Relaxed point defects in CsNdS2 (R-3m)

Each is one defect in a periodic cell, named by the atoms that it adds and removes. Nearby atoms may have rearranged, and its site needn't be the most stable one. Unless it was free, the lattice is the bulk crystal's, which may come from another functional.

S in place of one Nd atom (Cs12Nd11S25, charge -3), loosely relaxed in r2SCAN+rVV10:
48
Lattice="-8.4163 2.4296 -8.0516 -2.1041 -8.5035 -8.0516 -10.5204 1.2148 8.0516" pbc="T T T"
Nd -10.483 -3.613 -12.062
S -6.279 -6.046 -10.575
S -8.376 -2.424 -10.572
S -10.468 -6.047 -10.517
S -12.526 -2.406 -10.515
Cs -16.821 -4.829 -8.098
Cs -12.5 -4.845 -7.964
Cs -4.363 -4.827 -7.981
Cs -6.363 -1.373 -7.978
Cs -14.557 -1.117 -8.005
Cs -10.425 -1.063 -8.047
Cs -8.433 -4.872 -7.936
S -8.121 -7.365 -5.634
S -18.908 -3.63 -5.557
S -14.676 -3.638 -5.586
S -10.438 -3.353 -5.637
S -4.127 -7.272 -5.509
S -6.295 -3.639 -5.454
S -12.551 0.04 -5.476
S -8.363 0.058 -5.503
S -11.865 -6.875 -4.683
Nd -16.812 -2.42 -4.053
Nd -6.356 -6.068 -3.951
Nd -14.552 -6.033 -4.028
Nd -12.533 -2.482 -4.016
Nd -8.431 -2.477 -3.951
Nd -4.166 -2.409 -4.009
Nd -10.476 1.244 -3.999
Nd -6.263 1.228 -4.01
Nd -14.73 1.316 -4.014
S -14.752 -1.234 -2.633
S -2.048 -1.185 -2.542
S -6.24 -1.144 -2.465
S -10.488 -1.161 -2.43
S -12.565 2.428 -2.426
S -8.169 -4.72 -2.342
S -12.854 -4.606 -2.277
S -16.727 2.096 -2.271
Cs -12.963 -0.191 -0.19
Cs -12.488 -7.212 -0.102
Cs -10.486 -3.648 -0.047
Cs -4.03 0.004 0.007
Cs -8.343 0.101 0.094
S -11.101 0.883 1.971
S -12.629 -2.458 2.522
S -8.382 -2.392 2.463
S -14.754 1.22 2.524
Nd -10.398 -1.096 4.021

S in place of one Nd atom (Cs12Nd11S25, charge -5), loosely relaxed in r2SCAN+rVV10:
48
Lattice="-8.4163 2.4296 -8.0516 -2.1041 -8.5035 -8.0516 -10.5204 1.2148 8.0516" pbc="T T T"
Nd -10.463 -3.561 -12.056
S -8.405 -2.415 -10.562
S -10.552 -6.023 -10.498
S -6.412 -6.044 -10.526
S -12.482 -2.336 -10.485
Cs -16.826 -4.832 -8.072
Cs -10.38 -1.032 -8.073
Cs -4.399 -4.907 -7.987
Cs -14.573 -1.105 -7.986
Cs -8.546 -4.882 -7.889
Cs -12.55 -4.826 -7.919
Cs -6.422 -1.595 -7.938
S -7.599 -7.244 -5.872
S -14.748 -3.566 -5.588
S -10.495 -3.308 -5.62
S -4.026 -7.286 -5.492
S -18.943 -3.646 -5.546
S -8.43 0.047 -5.477
S -12.62 0.072 -5.472
S -6.289 -3.613 -5.39
Nd -14.741 -5.992 -4.084
Nd -14.91 1.555 -4.086
Nd -16.861 -2.362 -4.022
Nd -12.633 -2.444 -4.013
Nd -4.137 -2.376 -4.019
Nd -6.355 1.243 -3.972
Nd -10.554 1.255 -3.995
Nd -6.269 -6.038 -3.938
Nd -8.468 -2.478 -3.93
S -14.795 -1.197 -2.632
S -2.005 -1.136 -2.588
S -6.266 -1.153 -2.452
S -12.892 -4.709 -2.402
S -10.554 -1.174 -2.422
S -12.608 2.483 -2.434
S -8.178 -4.715 -2.333
S -16.804 1.937 -1.959
Cs -12.517 -7.21 -0.081
Cs -10.564 -3.695 -0.067
Cs -13.03 -0.108 -0.14
Cs -3.906 -0.138 -0.092
Cs -8.428 0.069 0.089
S -11.28 1.187 2.109
S -8.436 -2.554 2.395
S -12.66 -2.429 2.474
S -14.919 1.232 2.528
S -8.373 0.865 3.201
Nd -10.266 -0.865 3.921

S in place of one Nd atom (Cs12Nd11S25, charge +2, atomic moments summing to 0.6 μB), loosely relaxed in r2SCAN+rVV10:
48
Lattice="-8.4163 2.4296 -8.0516 -2.1041 -8.5035 -8.0516 -10.5204 1.2148 8.0516" pbc="T T T"
Nd -10.537 -3.668 -12.15
S -10.538 -6.09 -10.615
S -6.349 -6.082 -10.586
S -8.439 -2.466 -10.585
S -12.601 -2.415 -10.578
Cs -12.682 -4.855 -8.157
Cs -8.403 -4.854 -8.151
Cs -16.886 -4.856 -8.101
Cs -10.518 -1.227 -8.092
Cs -4.269 -4.823 -8.01
Cs -6.307 -1.289 -8.014
Cs -14.695 -1.2 -8.015
S -4.279 -7.285 -5.567
S -18.954 -3.66 -5.572
S -14.719 -3.671 -5.559
S -8.444 -0.068 -5.569
S -6.337 -3.662 -5.512
S -12.668 -0.029 -5.545
S -8.851 -7.043 -5.402
S -10.52 -4.154 -5.4
S -10.535 -6.089 -4.55
Nd -16.865 -2.451 -4.09
Nd -4.159 -2.405 -4.065
Nd -10.547 1.194 -4.083
Nd -6.338 1.204 -4.098
Nd -12.711 -2.467 -3.95
Nd -14.755 -6.007 -3.945
Nd -6.267 -6.017 -3.948
Nd -8.342 -2.425 -3.949
Nd -14.804 1.154 -3.946
S -10.544 -1.248 -2.572
S -12.66 2.419 -2.571
S -14.757 -1.238 -2.516
S -6.285 -1.209 -2.527
S -2.084 -1.208 -2.528
S -12.792 -4.775 -2.427
S -8.279 -4.783 -2.436
S -16.839 2.241 -2.429
Cs -12.585 -7.272 -0.06
Cs -8.439 -0.06 -0.106
Cs -10.54 -3.697 -0.048
Cs -12.605 0.007 -0.048
Cs -4.215 0.001 -0.04
S -12.574 -2.39 2.496
S -8.43 -2.414 2.491
S -14.667 1.23 2.494
S -10.105 1.45 2.636
Nd -10.467 -1.277 4.11

S in place of one Nd atom (Cs12Nd11S25, charge -2, atomic moments summing to 0.6 μB), loosely relaxed in r2SCAN+rVV10:
48
Lattice="-8.4163 2.4296 -8.0516 -2.1041 -8.5035 -8.0516 -10.5204 1.2148 8.0516" pbc="T T T"
Nd -10.493 -3.627 -12.085
S -6.294 -6.052 -10.559
S -12.541 -2.408 -10.563
S -8.386 -2.43 -10.56
S -10.477 -6.053 -10.542
Cs -16.821 -4.805 -8.107
Cs -12.535 -4.768 -8.045
Cs -4.311 -4.815 -7.998
Cs -6.324 -1.321 -7.999
Cs -14.571 -1.127 -8.03
Cs -10.449 -1.099 -8.042
Cs -8.46 -4.887 -7.944
S -8.178 -7.382 -5.635
S -14.689 -3.654 -5.558
S -18.899 -3.626 -5.558
S -10.481 -3.397 -5.633
S -4.138 -7.278 -5.526
S -6.307 -3.641 -5.516
S -12.566 0.033 -5.497
S -8.368 0.052 -5.526
S -11.849 -6.842 -4.26
Nd -14.7 1.299 -4.051
Nd -14.664 -6.051 -3.979
Nd -6.375 -6.068 -3.99
Nd -12.535 -2.452 -4.045
Nd -8.442 -2.49 -3.989
Nd -16.799 -2.415 -4.043
Nd -4.196 -2.425 -4.035
Nd -10.477 1.236 -4.014
Nd -6.277 1.226 -4.033
S -14.726 -1.211 -2.579
S -10.487 -1.176 -2.453
S -6.248 -1.158 -2.511
S -2.11 -1.223 -2.529
S -12.574 2.434 -2.456
S -8.174 -4.722 -2.373
S -12.827 -4.676 -2.325
S -16.778 2.168 -2.335
Cs -10.465 -3.666 -0.056
Cs -12.786 -0.096 -0.126
Cs -12.543 -7.243 -0.047
Cs -8.287 0.026 0.006
Cs -4.067 0 0.007
S -10.812 1.038 2.126
S -12.603 -2.434 2.505
S -8.403 -2.397 2.493
S -14.718 1.232 2.503
Nd -10.468 -1.18 4.071

S in place of one Nd atom (Cs12Nd11S25, charge -4, atomic moments summing to 0.6 μB), relaxed in r2SCAN+rVV10:
48
Lattice="-8.4163 2.4296 -8.0516 -2.1041 -8.5035 -8.0516 -10.5204 1.2148 8.0516" pbc="T T T"
Nd -10.474 -3.582 -12.056
S -8.415 -2.41 -10.567
S -6.398 -6.05 -10.517
S -10.546 -6.04 -10.511
S -12.509 -2.36 -10.498
Cs -16.868 -4.819 -8.084
Cs -10.413 -1.042 -8.068
Cs -4.352 -4.839 -8.003
Cs -14.574 -1.12 -7.985
Cs -12.532 -4.878 -7.898
Cs -8.553 -4.909 -7.888
Cs -6.403 -1.508 -7.943
S -7.784 -7.338 -5.779
S -14.753 -3.596 -5.579
S -10.504 -3.31 -5.625
S -4.118 -7.257 -5.495
S -18.943 -3.634 -5.543
S -12.642 0.078 -5.462
S -8.428 0.058 -5.489
S -6.301 -3.634 -5.42
Nd -14.911 1.483 -4.059
Nd -14.725 -5.997 -4.035
Nd -8.475 -2.472 -3.954
Nd -16.854 -2.38 -4
Nd -12.628 -2.445 -4.016
Nd -4.14 -2.383 -4.023
Nd -6.343 1.241 -3.992
Nd -10.559 1.258 -4.001
Nd -6.3 -6.023 -3.896
S -14.786 -1.181 -2.593
S -2.018 -1.164 -2.567
S -6.252 -1.158 -2.48
S -12.877 -4.713 -2.397
S -10.559 -1.171 -2.443
S -12.631 2.47 -2.432
S -8.191 -4.703 -2.335
S -16.862 1.999 -2.069
Cs -12.549 -7.207 -0.062
Cs -10.557 -3.688 -0.069
Cs -12.927 -0.077 -0.102
Cs -3.947 -0.078 -0.077
Cs -8.417 -0.02 -0.004
S -11.115 1.134 2.232
S -8.431 -2.534 2.432
S -12.619 -2.425 2.502
S -14.859 1.237 2.521
S -8.241 1.052 3.013
Nd -10.284 -0.914 3.928

Cs in place of one S atom (Cs13Nd12S23, charge +3), loosely relaxed in r2SCAN+rVV10:
48
Lattice="-8.4163 2.4296 -8.0516 -2.1041 -8.5035 -8.0516 -10.5204 1.2148 8.0516" pbc="T T T"
Cs -10.515 -6.07 -16.089
S -12.526 -4.899 -13.507
Nd -10.497 -3.235 -12.454
S -6.46 -6.127 -10.562
S -12.483 -2.503 -10.588
S -8.559 -2.509 -10.577
Cs -10.572 -6.012 -10.41
Cs -4.248 -4.87 -8.067
Cs -16.817 -4.825 -8.091
Cs -10.489 -1.211 -8.064
Cs -6.354 -1.231 -8.064
Cs -8.247 -4.755 -7.823
Cs -12.814 -4.725 -7.825
S -12.857 -0.131 -5.667
S -8.393 -7.295 -5.514
S -19.012 -3.68 -5.475
S -14.791 -3.657 -5.46
S -10.523 -3.613 -5.512
S -6.264 -3.607 -5.468
S -8.41 0.112 -5.448
Nd -10.871 1.014 -4.394
Nd -5.979 1.05 -4.358
Nd -6.27 -6.079 -4
Nd -10.473 -6.04 -3.995
Nd -12.685 -2.483 -3.962
Nd -16.884 -2.442 -3.965
Nd -8.408 -2.383 -3.995
Nd -14.813 1.203 -3.97
Nd -14.658 -6.073 -3.945
Nd -4.203 -2.41 -3.941
S -10.506 -1.075 -2.565
S -12.491 2.391 -2.57
S -12.604 -4.851 -2.458
S -8.377 -4.832 -2.517
S -14.767 -1.224 -2.471
S -2.097 -1.204 -2.46
S -6.315 -1.061 -2.52
S -16.818 2.454 -2.46
Cs -6.382 -3.678 -0.053
Cs -12.559 0.07 -0.111
Cs -10.484 -3.627 -0.047
Cs -4.192 0.036 -0.008
Cs -8.407 -0.183 0.202
S -12.612 -2.159 2.383
S -14.528 1.123 2.401
S -10.488 1.253 2.542
S -8.463 -2.453 2.577
Nd -10.486 -1.127 4.097

Cs in place of one Nd atom (Cs13Nd11S24, charge -2), loosely relaxed in r2SCAN+rVV10:
48
Lattice="-8.4163 2.4296 -8.0516 -2.1041 -8.5035 -8.0516 -10.5204 1.2148 8.0516" pbc="T T T"
Nd -10.519 -3.664 -12.081
S -6.367 -6.055 -10.578
S -8.428 -2.49 -10.583
S -10.519 -6.079 -10.525
S -12.549 -2.421 -10.548
Cs -16.858 -4.862 -8.106
Cs -10.462 -1.069 -8.096
Cs -12.594 -4.859 -8.005
Cs -8.46 -4.886 -7.995
Cs -4.361 -4.836 -8.014
Cs -6.365 -1.361 -8.015
Cs -14.556 -1.118 -8.002
S -8.078 -7.454 -5.674
S -10.493 -3.276 -5.674
S -18.926 -3.641 -5.573
S -14.74 -3.641 -5.602
S -4.16 -7.308 -5.538
S -6.322 -3.653 -5.503
S -12.587 0.023 -5.494
S -8.403 0.049 -5.534
Nd -14.733 -6.063 -4.062
Nd -16.828 -2.431 -4.052
Cs -10.519 -6.076 -4.029
Nd -6.301 -6.079 -3.994
Nd -12.626 -2.438 -4.029
Nd -8.414 -2.423 -3.994
Nd -4.212 -2.431 -4.029
Nd -14.738 1.214 -4.028
Nd -10.507 1.221 -4.007
Nd -6.319 1.222 -4.029
S -14.759 -1.237 -2.553
S -2.089 -1.211 -2.566
S -10.518 -1.202 -2.467
S -6.27 -1.157 -2.494
S -12.613 2.419 -2.468
S -12.953 -4.699 -2.378
S -16.855 2.066 -2.374
S -8.094 -4.677 -2.342
Cs -12.577 -7.264 -0.058
Cs -10.533 -3.671 -0.057
Cs -12.794 -0.101 -0.057
Cs -4.05 -0.026 -0.048
Cs -8.4 0.022 0.05
S -10.844 1.028 2.337
S -8.416 -2.449 2.447
S -12.662 -2.488 2.499
S -14.795 1.207 2.493
Nd -10.504 -1.224 3.988

Cs in place of one Nd atom (Cs13Nd11S24, charge -1, atomic moments summing to 0.6 μB), loosely relaxed in r2SCAN+rVV10:
48
Lattice="-8.4163 2.4296 -8.0516 -2.1041 -8.5035 -8.0516 -10.5204 1.2148 8.0516" pbc="T T T"
Nd -10.502 -3.663 -12.082
S -6.346 -6.061 -10.571
S -8.42 -2.47 -10.571
S -12.55 -2.423 -10.554
S -10.522 -6.077 -10.534
Cs -16.844 -4.86 -8.089
Cs -10.468 -1.091 -8.11
Cs -12.609 -4.862 -8.021
Cs -8.448 -4.88 -8.024
Cs -4.34 -4.841 -8
Cs -6.359 -1.341 -8
Cs -14.578 -1.13 -8.006
S -8.101 -7.447 -5.661
S -10.497 -3.297 -5.661
S -18.935 -3.647 -5.584
S -14.731 -3.633 -5.579
S -4.166 -7.304 -5.53
S -6.327 -3.655 -5.495
S -12.584 0.02 -5.519
S -8.405 0.041 -5.532
Nd -14.767 -6.077 -4.079
Nd -16.853 -2.444 -4.057
Cs -10.516 -6.074 -4.029
Nd -6.276 -6.079 -3.977
Nd -12.63 -2.409 -4.028
Nd -8.4 -2.398 -3.978
Nd -4.201 -2.429 -4.028
Nd -14.711 1.196 -4.028
Nd -10.506 1.219 -4
Nd -6.317 1.236 -4.029
S -2.083 -1.205 -2.554
S -14.769 -1.24 -2.547
S -10.525 -1.206 -2.47
S -6.266 -1.158 -2.503
S -12.615 2.416 -2.47
S -12.938 -4.703 -2.402
S -8.112 -4.685 -2.36
S -16.853 2.077 -2.403
Cs -12.771 -0.089 -0.054
Cs -4.072 -0.02 -0.059
Cs -12.588 -7.27 -0.035
Cs -10.524 -3.66 -0.037
Cs -8.409 0.012 0.03
S -10.821 1.039 2.355
S -12.669 -2.49 2.489
S -8.405 -2.441 2.473
S -14.8 1.202 2.49
Nd -10.541 -1.251 3.972

Nd in place of one S atom (Cs12Nd13S23, charge +1, atomic moments summing to 0.9 μB), loosely relaxed in r2SCAN+rVV10:
48
Lattice="-8.4163 2.4296 -8.0516 -2.1041 -8.5035 -8.0516 -10.5204 1.2148 8.0516" pbc="T T T"
Nd -10.541 -3.58 -12.805
S -12.453 -2.583 -10.64
S -8.566 -2.583 -10.633
S -6.378 -6.068 -10.527
Nd -10.496 -4.467 -9.869
Cs -16.822 -4.915 -8.087
Cs -14.679 -1.263 -8.055
Cs -6.346 -1.25 -8.035
Cs -10.51 -1.132 -7.973
Cs -12.971 -4.939 -7.749
Cs -8.057 -4.928 -7.743
S -4.34 -7.346 -5.755
S -18.836 -3.716 -5.697
S -10.522 -3.673 -5.568
S -8.421 -7.325 -5.497
S -14.758 -3.65 -5.461
S -6.248 -3.646 -5.456
S -12.631 -0.015 -5.537
S -8.406 0.014 -5.511
Nd -10.551 1.216 -4.094
Nd -6.275 1.186 -4.059
Nd -10.507 -6.088 -4.003
Nd -6.286 -6.131 -4.018
Nd -16.855 -2.46 -4.028
Nd -12.608 -2.428 -3.999
Nd -8.413 -2.436 -4.009
Nd -4.189 -2.413 -4.005
Nd -14.727 1.188 -4.011
Nd -14.755 -6.088 -3.946
S -12.616 -4.86 -2.488
S -8.372 -4.88 -2.507
S -2.097 -1.252 -2.479
S -14.754 -1.227 -2.509
S -10.504 -1.177 -2.527
S -6.322 -1.232 -2.513
S -16.833 2.383 -2.507
S -12.563 2.427 -2.508
Cs -14.734 -3.593 -0.071
Cs -10.444 -3.596 -0.072
Cs -12.635 0.068 -0.056
Cs -18.92 3.575 -0.066
Cs -4.324 -0.067 -0.034
Cs -8.442 -0.058 0.06
S -12.628 -2.201 2.364
S -8.415 -2.458 2.542
S -14.722 1.216 2.526
S -10.544 1.197 2.584
Nd -10.527 -1.227 4.028

Nd in place of one S atom (Cs12Nd13S23, charge +3, atomic moments summing to 0.9 μB), loosely relaxed in r2SCAN+rVV10:
48
Lattice="-8.4163 2.4296 -8.0516 -2.1041 -8.5035 -8.0516 -10.5204 1.2148 8.0516" pbc="T T T"
Nd -10.542 -3.44 -12.887
S -12.404 -2.612 -10.636
S -8.621 -2.583 -10.626
S -6.436 -6.077 -10.53
Nd -10.488 -4.316 -9.827
Cs -16.862 -4.892 -8.088
Cs -14.702 -1.254 -8.052
Cs -6.351 -1.272 -8.047
Cs -10.502 -1.053 -7.947
Cs -13.007 -4.954 -7.72
Cs -8.019 -4.985 -7.685
S -4.265 -7.372 -5.636
S -18.91 -3.719 -5.606
S -10.516 -3.69 -5.631
S -8.407 -7.348 -5.491
S -14.782 -3.662 -5.459
S -12.669 -0.047 -5.547
S -8.405 0.021 -5.49
S -6.213 -3.665 -5.442
Nd -10.644 1.104 -4.145
Nd -6.208 1.117 -4.126
Nd -10.497 -6.082 -3.998
Nd -6.321 -6.15 -4.007
Nd -16.842 -2.466 -4.03
Nd -12.617 -2.464 -4
Nd -8.407 -2.451 -4.021
Nd -4.185 -2.374 -4.005
Nd -14.759 1.169 -3.991
Nd -14.74 -6.08 -3.926
S -12.606 -4.869 -2.49
S -8.364 -4.881 -2.519
S -14.763 -1.254 -2.516
S -10.501 -1.199 -2.538
S -6.316 -1.215 -2.517
S -2.097 -1.245 -2.485
S -16.837 2.387 -2.504
S -12.522 2.416 -2.514
Cs -14.732 -3.622 -0.094
Cs -10.427 -3.609 -0.092
Cs -12.65 0.066 -0.093
Cs -18.913 3.572 -0.06
Cs -4.259 -0.059 -0.023
Cs -8.431 -0.034 0.06
S -12.621 -2.143 2.336
S -8.439 -2.457 2.546
S -14.701 1.2 2.507
S -10.539 1.22 2.577
Nd -10.511 -1.159 4.015

Nd in place of one S atom (Cs12Nd13S23, charge +5), loosely relaxed in r2SCAN+rVV10:
48
Lattice="-8.4163 2.4296 -8.0516 -2.1041 -8.5035 -8.0516 -10.5204 1.2148 8.0516" pbc="T T T"
S -12.306 -4.936 -13.369
S -8.726 -4.992 -13.287
Nd -10.665 -5.002 -11.102
S -8.832 -2.767 -10.667
S -12.251 -2.698 -10.733
S -6.458 -6.134 -10.496
Cs -4.256 -4.858 -8.104
Cs -16.844 -4.851 -8.035
Cs -14.789 -1.296 -8.035
Cs -6.376 -1.284 -8.018
Cs -10.485 -1.245 -8.017
Cs -8.377 2.359 -8.025
Cs -12.761 -4.785 -7.783
Cs -8.301 -4.841 -7.783
S -12.838 -0.174 -5.631
S -8.37 -7.334 -5.478
S -10.514 -3.642 -5.473
S -14.837 -3.702 -5.437
S -6.203 -3.653 -5.445
S -8.39 0.095 -5.354
Nd -2.023 -5.237 -4.909
Nd -10.841 0.889 -4.308
Nd -6.015 0.955 -4.167
Nd -6.301 -6.1 -4.022
Nd -10.457 -6.049 -3.952
Nd -8.403 -2.44 -3.968
Nd -14.81 1.16 -3.989
Nd -14.672 -6.085 -3.891
Nd -16.883 -2.483 -3.932
Nd -12.694 -2.536 -3.946
Nd -4.207 -2.376 -3.909
S -12.347 2.446 -2.593
S -8.312 -4.879 -2.489
S -14.814 -1.254 -2.474
S -10.54 -1.188 -2.526
S -12.6 -4.886 -2.413
S -2.095 -1.253 -2.42
S -6.277 -1.202 -2.438
S -16.779 2.419 -2.435
Cs -12.64 0.263 -0.229
Cs -10.443 -3.621 -0.1
Cs -4.153 0.009 0.059
Cs -8.457 -0.094 0.156
S -12.577 -1.728 2.186
S -14.592 1.117 2.485
S -8.536 -2.491 2.624
S -10.482 1.276 2.601
Nd -10.456 -1.019 4.119

Nd in place of one S atom (Cs12Nd13S23, charge -1, atomic moments summing to 0.6 μB), loosely relaxed in r2SCAN+rVV10:
48
Lattice="-8.4163 2.4296 -8.0516 -2.1041 -8.5035 -8.0516 -10.5204 1.2148 8.0516" pbc="T T T"
S -12.516 -4.925 -13.432
Nd -10.314 -3.342 -12.233
Nd -11.908 -5.25 -10.723
S -12.585 -2.459 -10.62
S -6.34 -6.074 -10.507
S -8.293 -2.313 -10.519
Cs -10.491 -1.304 -8.1
Cs -16.803 -4.882 -8.044
Cs -8.386 -4.778 -8.046
Cs -8.365 2.393 -7.991
Cs -12.732 -4.738 -7.657
S -8.421 -7.294 -5.588
S -6.271 -3.627 -5.579
S -12.697 -0.163 -5.645
S -8.361 -0.108 -5.6
S -14.75 -3.673 -5.481
S -10.492 -3.672 -5.521
S -18.819 -3.625 -5.542
Nd -10.638 0.915 -4.173
Nd -6.393 -6.012 -4.078
Nd -6.306 1.225 -4.071
Nd -10.498 -6.083 -4.003
Nd -12.605 -2.487 -3.968
Nd -16.785 -2.396 -3.981
Nd -8.388 -2.444 -4.019
Nd -4.178 -2.417 -4.016
Nd -14.681 1.216 -4.044
Nd -14.739 -6.091 -3.947
S -12.551 2.452 -2.569
S -12.598 -4.902 -2.452
S -8.39 -4.881 -2.472
S -14.658 -1.19 -2.473
S -6.286 -1.183 -2.499
S -16.758 2.437 -2.49
S -10.494 -1.345 -2.45
S -2.072 -1.224 -2.447
Cs -12.522 0.103 -0.057
Cs -14.682 -3.655 0.017
Cs -10.49 -3.669 0.012
Cs -6.352 -3.659 -0.018
Cs -16.73 0.017 0.011
Cs -8.425 -0.024 0
Cs -4.178 -0.02 0.02
S -12.551 -2.247 2.399
S -8.378 -2.418 2.497
S -14.718 1.236 2.53
S -10.51 1.257 2.528
Nd -10.45 -1.157 4.04

Nd in place of one S atom (Cs12Nd13S23, charge -3, atomic moments summing to 1 μB), relaxed in r2SCAN+rVV10:
48
Lattice="-8.4163 2.4296 -8.0516 -2.1041 -8.5035 -8.0516 -10.5204 1.2148 8.0516" pbc="T T T"
Nd -10.515 -3.668 -12.144
S -12.652 -2.402 -10.582
S -8.393 -2.382 -10.555
S -6.265 -6.064 -10.54
Nd -10.739 -5.971 -9.864
Cs -16.845 -4.879 -8.089
Cs -10.535 -1.275 -8.114
Cs -8.216 -4.743 -7.967
Cs -12.884 -4.659 -7.854
S -4.262 -7.257 -5.704
S -12.698 -0.055 -5.657
S -8.391 -0.074 -5.673
S -8.417 -7.3 -5.586
S -18.89 -3.642 -5.609
S -10.53 -3.65 -5.582
S -6.277 -3.636 -5.57
S -14.788 -3.635 -5.513
Nd -10.522 1.189 -4.223
Nd -10.509 -6.078 -4.067
Nd -6.263 -6.09 -4.056
Nd -8.403 -2.41 -4.055
Nd -4.191 -2.432 -4.053
Nd -14.748 -6.078 -4.024
Nd -16.861 -2.433 -3.998
Nd -12.607 -2.408 -4.033
Nd -14.689 1.218 -4.044
Nd -6.351 1.23 -4.026
S -12.602 -4.865 -2.521
S -8.404 -4.865 -2.526
S -6.288 -1.266 -2.536
S -14.7 -1.192 -2.502
S -10.512 -1.221 -2.531
S -2.091 -1.215 -2.502
S -16.813 2.442 -2.523
S -12.572 2.433 -2.526
Cs -12.556 0.038 -0.053
Cs -4.267 0.005 -0.057
Cs -10.526 -3.659 -0.037
Cs -6.357 -3.667 -0.048
Cs -14.681 -3.604 -0.028
Cs -16.773 0.017 -0.025
Cs -8.372 -0.237 0.057
S -12.608 -2.401 2.441
S -8.421 -2.457 2.505
S -14.715 1.218 2.467
S -10.514 1.229 2.464
Nd -10.516 -1.222 4.006
Cs -10.515 1.204 8.032

Nd in place of one S atom (Cs12Nd13S23, charge +2, atomic moments summing to 0.4 μB), loosely relaxed in r2SCAN+rVV10:
48
Lattice="-8.4163 2.4296 -8.0516 -2.1041 -8.5035 -8.0516 -10.5204 1.2148 8.0516" pbc="T T T"
Nd -10.541 -3.499 -12.912
S -12.427 -2.613 -10.661
S -8.599 -2.595 -10.642
S -6.43 -6.074 -10.531
Nd -10.502 -4.415 -9.903
Cs -16.826 -4.907 -8.086
Cs -14.693 -1.254 -8.047
Cs -6.351 -1.269 -8.044
Cs -10.513 -1.116 -7.962
Cs -12.965 -4.917 -7.722
Cs -8.059 -4.938 -7.707
S -4.306 -7.37 -5.696
S -18.865 -3.722 -5.655
S -10.519 -3.677 -5.556
S -8.417 -7.333 -5.489
S -12.644 -0.038 -5.534
S -8.406 -0.007 -5.516
S -14.77 -3.656 -5.449
S -6.231 -3.654 -5.447
Nd -10.581 1.148 -4.127
Nd -6.26 1.141 -4.1
Nd -10.509 -6.086 -3.987
Nd -6.308 -6.137 -4.015
Nd -16.849 -2.459 -4.025
Nd -12.614 -2.451 -3.984
Nd -8.408 -2.449 -4.004
Nd -4.186 -2.396 -4.004
Nd -14.742 1.178 -3.998
Nd -14.749 -6.083 -3.93
S -12.618 -4.868 -2.47
S -8.366 -4.887 -2.506
S -2.102 -1.252 -2.476
S -14.761 -1.235 -2.504
S -10.5 -1.187 -2.527
S -6.313 -1.221 -2.511
S -16.829 2.38 -2.496
S -12.518 2.426 -2.52
Cs -14.748 -3.602 -0.084
Cs -10.43 -3.591 -0.083
Cs -12.633 0.086 -0.075
Cs -18.919 3.557 -0.065
Cs -4.29 -0.064 -0.027
Cs -8.431 -0.019 0.054
S -12.617 -2.145 2.347
S -8.426 -2.451 2.544
S -14.715 1.209 2.521
S -10.544 1.214 2.586
Nd -10.518 -1.188 4.024

Nd in place of one S atom (Cs12Nd13S23, charge +4, atomic moments summing to 0.3 μB), loosely relaxed in r2SCAN+rVV10:
48
Lattice="-8.4163 2.4296 -8.0516 -2.1041 -8.5035 -8.0516 -10.5204 1.2148 8.0516" pbc="T T T"
Nd -10.545 -3.602 -12.458
S -6.267 -6.142 -10.595
S -12.494 -2.596 -10.431
S -8.602 -2.618 -10.412
Nd -10.559 -3.621 -8.895
Cs -16.965 -4.836 -8.124
Cs -6.306 -1.249 -8.05
Cs -13.253 -5.25 -7.875
Cs -7.806 -5.157 -7.85
Cs -10.384 -0.481 -7.846
S -10.503 -3.622 -6.075
S -4.242 -7.365 -5.554
S -12.709 -0.007 -5.57
S -8.395 -7.38 -5.532
S -18.945 -3.692 -5.523
S -14.816 -3.662 -5.541
S -6.19 -3.69 -5.467
S -8.372 0.14 -5.394
Nd -10.503 -6.139 -4.12
Nd -12.685 -2.457 -4.115
Nd -8.339 -2.406 -4.085
Nd -10.724 1.113 -4.093
Nd -6.088 1.117 -4.145
Nd -6.363 -6.162 -4.008
Nd -14.659 -6.093 -4.015
Nd -16.827 -2.495 -4.028
Nd -4.157 -2.422 -4.013
Nd -14.833 1.143 -4.016
S -8.451 -4.854 -2.637
S -12.531 -4.836 -2.644
S -14.736 -1.3 -2.553
S -10.526 -1.275 -2.645
S -6.293 -1.226 -2.565
S -2.084 -1.194 -2.541
S -12.687 2.345 -2.544
S -16.876 2.436 -2.545
Cs -12.534 -7.141 -0.082
Cs -14.595 -3.682 -0.091
Cs -10.448 -3.639 -0.107
Cs -12.644 -0.171 -0.089
Cs -4.272 -0.046 -0.062
Cs -6.384 -3.682 -0.014
Cs -8.43 -0.071 -0.005
S -12.612 -2.423 2.469
S -14.648 1.15 2.457
S -10.513 1.102 2.503
S -8.5 -2.502 2.55
Nd -10.524 -1.202 4.025

Nd in place of one S atom (Cs12Nd13S23, charge -2, atomic moments summing to 0.5 μB), relaxed in r2SCAN+rVV10:
48
Lattice="-8.4163 2.4296 -8.0516 -2.1041 -8.5035 -8.0516 -10.5204 1.2148 8.0516" pbc="T T T"
Nd -10.497 -3.744 -12.054
S -12.65 -2.422 -10.57
S -6.263 -6.047 -10.527
S -8.364 -2.392 -10.525
Nd -10.397 -5.992 -10.066
Cs -16.855 -4.878 -8.077
Cs -10.543 -1.24 -8.088
Cs -12.758 -4.777 -8.013
Cs -8.188 -4.713 -7.972
S -8.432 -7.281 -5.595
S -4.257 -7.265 -5.648
S -10.523 -3.659 -5.595
S -18.895 -3.621 -5.644
S -14.75 -3.646 -5.563
S -8.418 -0.056 -5.647
S -12.679 -0.03 -5.617
S -6.282 -3.628 -5.546
Nd -10.525 -6.075 -4.067
Nd -6.284 -6.093 -4.055
Nd -12.609 -2.406 -4.059
Nd -8.419 -2.396 -4.054
Nd -14.702 1.218 -4.06
Nd -10.483 1.238 -4.096
Nd -14.774 -6.068 -4.04
Nd -16.878 -2.453 -4.028
Nd -4.212 -2.434 -4.026
Nd -6.381 1.281 -4.014
S -12.623 -4.863 -2.545
S -8.424 -4.863 -2.54
S -10.53 -1.27 -2.524
S -14.714 -1.204 -2.536
S -6.316 -1.24 -2.521
S -2.102 -1.211 -2.518
S -16.836 2.436 -2.546
S -12.676 2.451 -2.524
Cs -10.55 -3.654 -0.024
Cs -6.356 -3.665 -0.034
Cs -14.668 -3.616 -0.011
Cs -8.416 -0.144 0.033
Cs -16.775 0.04 -0.013
Cs -12.587 0.021 -0.047
Cs -4.245 0.001 -0.036
S -12.628 -2.456 2.493
S -8.43 -2.442 2.487
S -14.75 1.223 2.491
S -10.535 1.209 2.48
Nd -10.541 -1.256 4.011
Cs -10.524 1.213 8.043
